Relaxed structures from a DFT study of O at the coincidence interface of Ir(111) with two sheets of graphene

They can include metastable forms and reference structures, such as a clean host or a free molecule. Learned potentials proposed many of the starting structures, and made any amorphous part.

A slab (C64Ir78O), relaxed in r2SCAN+rVV10 with the first 45 atoms held:
143
Lattice="9.4881 2.3477 0 -6.7772 7.0431 0 0 0 30.78" pbc="T T F"
C 3.389 1.554 9.831
C 5.76 2.142 9.831
C 3.05 2.923 9.815
C 1.695 3.314 9.831
C 5.421 3.511 9.815
C 4.066 3.901 9.806
C 6.437 4.489 9.831
C 1.356 4.683 9.834
C 3.727 5.27 9.815
C 2.372 5.661 9.831
C 6.098 5.858 9.834
C 4.743 6.248 9.831
C -2.033 8.207 9.834
C 1.017 0.967 9.86
C 0.678 2.336 9.852
C -0.678 2.728 9.856
C 8.132 2.728 9.86
C -1.017 4.097 9.853
C 7.792 4.097 9.852
C -2.373 4.488 9.854
C 0 5.075 9.854
C -2.712 5.858 9.853
C -4.067 6.249 9.856
C -0.339 6.445 9.853
C -1.695 6.837 9.854
C 2.033 7.031 9.852
C 0.677 7.423 9.856
C -4.405 7.619 9.852
C 4.404 7.618 9.852
C 3.049 8.009 9.86
C 0.338 8.793 9.852
C 2.71 9.379 9.871
Ir -1.356 2.334 13.305
Ir 1.353 2.339 13.306
Ir 4.063 2.337 13.309
Ir 6.775 2.333 13.306
Ir -2.71 4.682 13.305
Ir 0 4.686 13.305
Ir 2.712 4.686 13.309
Ir 5.422 4.681 13.309
Ir -4.069 7.033 13.305
Ir -1.358 7.031 13.305
Ir 1.357 7.033 13.305
Ir 4.069 7.032 13.306
Ir 2.71 9.379 13.304
C -0.297 1.3 6.484
C 2.075 1.887 6.48
C 0.719 2.278 6.482
C 4.447 2.474 6.476
C 3.091 2.865 6.476
C -1.992 3.061 6.481
C 6.819 3.061 6.48
C 5.463 3.452 6.476
C 0.38 3.648 6.481
C -0.975 4.039 6.482
C 7.835 4.039 6.482
C 2.752 4.235 6.476
C 1.397 4.626 6.479
C -3.686 4.822 6.481
C 5.124 4.822 6.476
C 3.769 5.213 6.476
C -1.314 5.409 6.482
C -2.669 5.8 6.482
C 6.141 5.8 6.479
C 1.058 5.995 6.481
C -0.297 6.387 6.482
C -5.38 6.582 6.483
C 3.43 6.582 6.479
C 2.075 6.974 6.481
C -3.008 7.169 6.481
C -4.364 7.56 6.482
C 4.447 7.561 6.481
C -0.636 7.756 6.481
C -1.992 8.148 6.479
C 1.736 8.343 6.483
C 0.38 8.734 6.482
C 2.752 9.321 6.484
Ir -0.001 1.555 15.476
Ir 2.71 1.556 15.482
Ir 5.422 1.554 15.474
Ir -1.355 3.901 15.474
Ir 1.355 3.903 15.474
Ir 4.067 3.902 15.474
Ir 6.777 3.901 15.482
Ir -5.421 6.25 15.475
Ir -2.712 6.25 15.474
Ir 0.001 6.25 15.474
Ir 2.712 6.25 15.482
Ir 5.422 6.25 15.475
Ir 1.356 8.597 15.475
Ir 1.353 0.772 17.679
Ir -2.708 3.121 17.679
Ir 0 3.119 17.675
Ir 2.706 3.121 17.677
Ir 5.423 3.116 17.677
Ir 8.134 3.119 17.679
Ir -4.067 5.469 17.675
Ir -1.356 5.468 17.677
Ir 1.353 5.471 17.679
Ir 4.069 5.472 17.677
Ir -2.713 7.812 17.679
Ir 0.001 7.816 17.675
Ir 2.71 7.818 17.68
Ir -1.357 2.337 19.911
Ir 1.359 2.335 19.912
Ir 4.08 2.342 19.887
Ir 6.778 2.339 19.912
Ir -2.71 4.683 19.902
Ir 0.002 4.685 19.902
Ir 2.711 4.671 19.888
Ir 5.412 4.692 19.888
Ir -4.064 7.034 19.911
Ir -1.356 7.033 19.902
Ir 1.357 7.029 19.911
Ir 4.065 7.031 19.911
Ir 2.712 9.38 19.901
Ir 0.001 1.55 22.1
Ir 2.698 1.55 22.119
Ir 5.419 1.556 22.103
Ir -1.356 3.9 22.103
Ir 1.358 3.904 22.103
Ir 4.067 3.902 22.096
Ir 6.789 3.892 22.12
Ir 0.003 6.25 22.103
Ir 5.423 6.247 22.103
Ir -5.425 6.253 22.1
Ir -2.711 6.252 22.104
Ir 2.715 6.265 22.119
Ir 1.36 8.6 22.1
Ir 1.386 0.799 24.346
Ir -2.708 3.104 24.27
Ir 2.711 3.111 24.266
Ir 5.431 3.124 24.267
Ir 8.098 3.132 24.344
Ir 0.003 3.176 24.27
Ir -4.018 5.439 24.27
Ir -1.353 5.468 24.277
Ir 1.369 5.479 24.27
Ir 4.061 5.473 24.267
Ir -2.726 7.822 24.271
Ir -0.048 7.789 24.27
Ir 2.72 7.777 24.345
O 2.713 9.38 25.599

A slab (C64Ir78O), relaxed in r2SCAN+rVV10 with the first 45 atoms held:
143
Lattice="9.4881 2.3477 0 -6.7772 7.0431 0 0 0 30.78" pbc="T T F"
C 3.389 1.554 9.831
C 5.76 2.142 9.831
C 3.05 2.923 9.815
C 1.695 3.314 9.831
C 5.421 3.511 9.815
C 4.066 3.901 9.806
C 6.437 4.489 9.831
C 1.356 4.683 9.834
C 3.727 5.27 9.815
C 2.372 5.661 9.831
C 6.098 5.858 9.834
C 4.743 6.248 9.831
C -2.033 8.207 9.834
C 1.017 0.967 9.86
C 0.678 2.336 9.852
C -0.678 2.728 9.856
C 8.132 2.728 9.86
C -1.017 4.097 9.853
C 7.792 4.097 9.852
C -2.373 4.488 9.854
C 0 5.075 9.854
C -2.712 5.858 9.853
C -4.067 6.249 9.856
C -0.339 6.445 9.853
C -1.695 6.837 9.854
C 2.033 7.031 9.852
C 0.677 7.423 9.856
C -4.405 7.619 9.852
C 4.404 7.618 9.852
C 3.049 8.009 9.86
C 0.338 8.793 9.852
C 2.71 9.379 9.871
Ir -1.356 2.334 13.305
Ir 1.353 2.339 13.306
Ir 4.063 2.337 13.309
Ir 6.775 2.333 13.306
Ir -2.71 4.682 13.305
Ir 0 4.686 13.305
Ir 2.712 4.686 13.309
Ir 5.422 4.681 13.309
Ir -4.069 7.033 13.305
Ir -1.358 7.031 13.305
Ir 1.357 7.033 13.305
Ir 4.069 7.032 13.306
Ir 2.71 9.379 13.304
C -0.338 1.287 6.489
C 2.034 1.874 6.485
C 0.678 2.265 6.488
C 4.406 2.46 6.481
C 3.05 2.852 6.482
C -2.033 3.047 6.487
C 6.778 3.047 6.485
C 5.422 3.439 6.481
C 0.339 3.634 6.487
C -1.016 4.025 6.488
C 7.794 4.026 6.487
C 2.711 4.221 6.481
C 1.356 4.612 6.485
C -3.727 4.808 6.486
C 5.083 4.808 6.481
C 3.728 5.199 6.481
C -1.355 5.395 6.488
C -2.71 5.786 6.488
C 6.1 5.786 6.485
C 1.017 5.982 6.486
C -0.338 6.373 6.488
C -5.421 6.569 6.489
C 3.389 6.569 6.485
C 2.034 6.96 6.487
C -3.049 7.156 6.487
C -4.405 7.547 6.487
C 4.406 7.547 6.487
C -0.677 7.743 6.487
C -2.033 8.134 6.485
C 1.695 8.33 6.489
C 0.339 8.721 6.487
C 2.711 9.308 6.49
Ir 0 1.554 15.476
Ir 2.711 1.555 15.478
Ir 5.422 1.556 15.477
Ir -1.355 3.901 15.475
Ir 1.356 3.903 15.475
Ir 4.068 3.902 15.479
Ir 6.778 3.901 15.478
Ir 5.423 6.249 15.478
Ir -5.421 6.25 15.475
Ir -2.711 6.25 15.474
Ir 0 6.251 15.475
Ir 2.712 6.251 15.476
Ir 1.355 8.598 15.478
Ir 1.356 0.772 17.676
Ir -2.71 3.12 17.678
Ir 0 3.12 17.676
Ir 2.711 3.122 17.678
Ir 5.422 3.12 17.683
Ir 8.137 3.119 17.679
Ir -4.067 5.469 17.676
Ir -1.356 5.468 17.675
Ir 1.356 5.469 17.675
Ir 4.066 5.473 17.678
Ir -2.714 7.814 17.677
Ir -0.001 7.815 17.678
Ir 2.712 7.817 17.677
Ir -1.355 2.339 19.902
Ir 1.357 2.336 19.902
Ir 4.067 2.339 19.906
Ir 6.778 2.335 19.907
Ir -2.709 4.685 19.902
Ir 0.002 4.684 19.903
Ir 2.712 4.682 19.902
Ir 5.426 4.685 19.907
Ir -4.059 7.035 19.904
Ir -1.351 7.033 19.901
Ir 1.358 7.032 19.902
Ir 4.069 7.027 19.904
Ir 2.707 9.383 19.904
Ir 0.008 1.548 22.113
Ir 2.704 1.544 22.116
Ir 5.426 1.552 22.098
Ir -1.354 3.905 22.1
Ir 1.355 3.901 22.1
Ir 4.065 3.902 22.097
Ir 6.781 3.906 22.098
Ir -2.718 6.249 22.112
Ir 0.004 6.249 22.1
Ir -5.42 6.25 22.067
Ir 2.716 6.259 22.112
Ir 5.418 6.264 22.116
Ir 1.371 8.596 22.115
Ir 1.351 0.818 24.345
Ir -2.708 3.128 24.272
Ir 0.005 3.122 24.272
Ir 2.707 3.118 24.272
Ir 5.422 3.121 24.27
Ir 8.097 3.144 24.264
Ir 4.066 5.424 24.264
Ir -4.022 5.453 24.345
Ir -1.354 5.465 24.271
Ir 1.355 5.471 24.271
Ir -2.67 7.837 24.264
Ir 0.01 7.812 24.273
Ir 2.677 7.788 24.345
O -5.419 6.251 25.582

A slab (C64Ir78O), relaxed in r2SCAN+rVV10 with the first 45 atoms held:
143
Lattice="9.4881 2.3477 0 -6.7772 7.0431 0 0 0 30.78" pbc="T T F"
C 3.389 1.554 9.831
C 5.76 2.142 9.831
C 3.05 2.923 9.815
C 1.695 3.314 9.831
C 5.421 3.511 9.815
C 4.066 3.901 9.806
C 6.437 4.489 9.831
C 1.356 4.683 9.834
C 3.727 5.27 9.815
C 2.372 5.661 9.831
C 6.098 5.858 9.834
C 4.743 6.248 9.831
C -2.033 8.207 9.834
C 1.017 0.967 9.86
C 0.678 2.336 9.852
C -0.678 2.728 9.856
C 8.132 2.728 9.86
C -1.017 4.097 9.853
C 7.792 4.097 9.852
C -2.373 4.488 9.854
C 0 5.075 9.854
C -2.712 5.858 9.853
C -4.067 6.249 9.856
C -0.339 6.445 9.853
C -1.695 6.837 9.854
C 2.033 7.031 9.852
C 0.677 7.423 9.856
C -4.405 7.619 9.852
C 4.404 7.618 9.852
C 3.049 8.009 9.86
C 0.338 8.793 9.852
C 2.71 9.379 9.871
Ir -1.356 2.334 13.305
Ir 1.353 2.339 13.306
Ir 4.063 2.337 13.309
Ir 6.775 2.333 13.306
Ir -2.71 4.682 13.305
Ir 0 4.686 13.305
Ir 2.712 4.686 13.309
Ir 5.422 4.681 13.309
Ir -4.069 7.033 13.305
Ir -1.358 7.031 13.305
Ir 1.357 7.033 13.305
Ir 4.069 7.032 13.306
Ir 2.71 9.379 13.304
O 4.918 3.01 4.872
C 4.378 2.493 6.114
C 5.456 3.531 6.113
C 3.017 2.918 6.384
C 6.816 3.106 6.387
C 2.709 4.276 6.415
C 5.084 4.906 6.384
C 3.74 5.268 6.415
C -0.682 7.8 6.419
C -2.027 8.161 6.386
C 0.348 8.792 6.42
C 2.031 1.94 6.505
C -2.026 3.113 6.515
C 0.343 3.696 6.532
C -1.019 4.083 6.539
C 7.803 4.084 6.507
C 1.356 4.674 6.496
C -1.353 5.458 6.534
C 6.099 5.855 6.505
C 1.021 6.045 6.499
C -0.337 6.433 6.499
C -5.412 6.637 6.54
C 3.394 6.635 6.497
C 2.036 7.022 6.5
C -3.042 7.212 6.506
C -4.405 7.607 6.516
C 4.41 7.61 6.533
C 1.701 8.394 6.5
C 2.715 9.372 6.535
C -0.332 1.347 6.554
C 0.678 2.33 6.552
C -3.726 4.874 6.552
C -2.705 5.845 6.553
Ir 0 1.554 15.477
Ir 2.71 1.554 15.477
Ir 5.422 1.554 15.476
Ir -1.355 3.902 15.476
Ir 1.355 3.903 15.476
Ir 4.067 3.902 15.478
Ir 6.779 3.902 15.477
Ir -5.422 6.251 15.477
Ir -2.711 6.25 15.475
Ir 0.001 6.251 15.476
Ir 2.712 6.251 15.477
Ir 5.423 6.25 15.476
Ir 1.356 8.598 15.477
Ir 1.356 0.773 17.679
Ir -2.711 3.121 17.678
Ir 0 3.121 17.678
Ir 2.711 3.121 17.678
Ir 5.422 3.121 17.678
Ir 8.133 3.121 17.679
Ir -4.066 5.469 17.678
Ir -1.355 5.469 17.677
Ir 1.356 5.469 17.678
Ir 4.066 5.469 17.678
Ir -2.711 7.816 17.678
Ir 0 7.816 17.678
Ir 2.711 7.817 17.679
Ir -1.354 2.337 19.904
Ir 1.357 2.337 19.904
Ir 4.068 2.337 19.904
Ir 6.779 2.337 19.904
Ir -2.709 4.684 19.904
Ir 0.002 4.685 19.904
Ir 2.713 4.685 19.904
Ir 5.424 4.684 19.904
Ir -4.065 7.032 19.904
Ir -1.354 7.032 19.904
Ir 1.357 7.032 19.904
Ir 4.068 7.032 19.904
Ir 2.713 9.38 19.905
Ir 0.001 1.556 22.108
Ir 2.712 1.555 22.107
Ir 5.423 1.555 22.107
Ir -1.354 3.903 22.107
Ir 1.357 3.903 22.107
Ir 4.068 3.903 22.107
Ir 6.779 3.903 22.107
Ir -5.42 6.251 22.108
Ir -2.709 6.251 22.107
Ir 0.001 6.251 22.107
Ir 2.712 6.251 22.107
Ir 5.423 6.251 22.107
Ir 1.357 8.598 22.108
Ir 1.358 0.774 24.275
Ir -2.709 3.122 24.275
Ir 0.002 3.122 24.275
Ir 2.713 3.122 24.275
Ir 5.424 3.122 24.275
Ir 8.135 3.122 24.275
Ir -4.064 5.469 24.275
Ir -1.353 5.469 24.275
Ir 1.358 5.469 24.275
Ir 4.069 5.469 24.275
Ir -2.709 7.817 24.275
Ir 0.002 7.817 24.275
Ir 2.713 7.817 24.275

A slab (C64Ir78), relaxed in r2SCAN+rVV10 with the first 45 atoms held:
142
Lattice="9.4881 2.3477 0 -6.7772 7.0431 0 0 0 30.78" pbc="T T F"
C 3.389 1.554 9.831
C 5.76 2.142 9.831
C 3.05 2.923 9.815
C 1.695 3.314 9.831
C 5.421 3.511 9.815
C 4.066 3.901 9.806
C 6.437 4.489 9.831
C 1.356 4.683 9.834
C 3.727 5.27 9.815
C 2.372 5.661 9.831
C 6.098 5.858 9.834
C 4.743 6.248 9.831
C -2.033 8.207 9.834
C 1.017 0.967 9.86
C 0.678 2.336 9.852
C -0.678 2.728 9.856
C 8.132 2.728 9.86
C -1.017 4.097 9.853
C 7.792 4.097 9.852
C -2.373 4.488 9.854
C 0 5.075 9.854
C -2.712 5.858 9.853
C -4.067 6.249 9.856
C -0.339 6.445 9.853
C -1.695 6.837 9.854
C 2.033 7.031 9.852
C 0.677 7.423 9.856
C -4.405 7.619 9.852
C 4.404 7.618 9.852
C 3.049 8.009 9.86
C 0.338 8.793 9.852
C 2.71 9.379 9.871
Ir -1.356 2.334 13.305
Ir 1.353 2.339 13.306
Ir 4.063 2.337 13.309
Ir 6.775 2.333 13.306
Ir -2.71 4.682 13.305
Ir 0 4.686 13.305
Ir 2.712 4.686 13.309
Ir 5.422 4.681 13.309
Ir -4.069 7.033 13.305
Ir -1.358 7.031 13.305
Ir 1.357 7.033 13.305
Ir 4.069 7.032 13.306
Ir 2.71 9.379 13.304
C -0.291 1.253 6.487
C 2.081 1.84 6.484
C 0.725 2.231 6.486
C 4.453 2.427 6.48
C 3.097 2.818 6.48
C -1.986 3.013 6.485
C 6.825 3.014 6.484
C 5.469 3.405 6.48
C 0.386 3.6 6.485
C -0.969 3.992 6.486
C 7.841 3.991 6.486
C 2.758 4.187 6.479
C 1.403 4.579 6.483
C -3.68 4.774 6.485
C 5.13 4.774 6.48
C 3.775 5.165 6.48
C -1.308 5.361 6.486
C -2.663 5.752 6.486
C 6.147 5.752 6.483
C 1.064 5.948 6.484
C -0.291 6.34 6.486
C -5.374 6.535 6.487
C 3.436 6.535 6.483
C 2.081 6.926 6.485
C -3.002 7.122 6.485
C -4.358 7.513 6.485
C 4.453 7.513 6.485
C -0.63 7.709 6.485
C -1.986 8.1 6.483
C 1.742 8.296 6.487
C 0.387 8.687 6.485
C 2.759 9.274 6.488
Ir -0.001 1.554 15.477
Ir 2.709 1.554 15.476
Ir 5.421 1.554 15.476
Ir -1.355 3.902 15.475
Ir 1.355 3.902 15.476
Ir 4.066 3.902 15.477
Ir 6.778 3.901 15.477
Ir -2.712 6.25 15.475
Ir -5.423 6.25 15.477
Ir 0 6.25 15.475
Ir 2.711 6.251 15.476
Ir 5.422 6.25 15.476
Ir 1.356 8.598 15.477
Ir 1.354 0.773 17.678
Ir -2.712 3.121 17.677
Ir -0.001 3.12 17.678
Ir 2.71 3.12 17.678
Ir 5.421 3.121 17.678
Ir 8.132 3.121 17.678
Ir -4.067 5.469 17.678
Ir -1.356 5.468 17.677
Ir 1.354 5.468 17.677
Ir 4.065 5.468 17.678
Ir -2.712 7.816 17.677
Ir -0.001 7.816 17.678
Ir 2.71 7.816 17.678
Ir -1.355 2.336 19.904
Ir 1.356 2.336 19.904
Ir 4.066 2.336 19.903
Ir 6.778 2.336 19.904
Ir -2.711 4.684 19.903
Ir 0 4.684 19.903
Ir 2.711 4.684 19.903
Ir 5.422 4.684 19.903
Ir -4.066 7.032 19.904
Ir -1.355 7.032 19.903
Ir 1.356 7.032 19.904
Ir 4.067 7.032 19.904
Ir 2.711 9.379 19.905
Ir -0.001 1.555 22.108
Ir 2.711 1.555 22.107
Ir 5.421 1.555 22.107
Ir -1.356 3.903 22.107
Ir 1.355 3.903 22.107
Ir 4.066 3.902 22.107
Ir 6.777 3.902 22.107
Ir -2.711 6.25 22.107
Ir -5.422 6.25 22.108
Ir -0.001 6.25 22.107
Ir 2.71 6.25 22.107
Ir 5.422 6.25 22.107
Ir 1.355 8.598 22.108
Ir 1.355 0.773 24.275
Ir -2.71 3.121 24.275
Ir 0.001 3.121 24.275
Ir 2.711 3.122 24.275
Ir 5.421 3.121 24.275
Ir 8.133 3.121 24.275
Ir -4.066 5.468 24.275
Ir -1.355 5.469 24.275
Ir 1.355 5.469 24.275
Ir 4.067 5.468 24.275
Ir -2.711 7.816 24.275
Ir 0 7.817 24.275
Ir 2.711 7.817 24.275
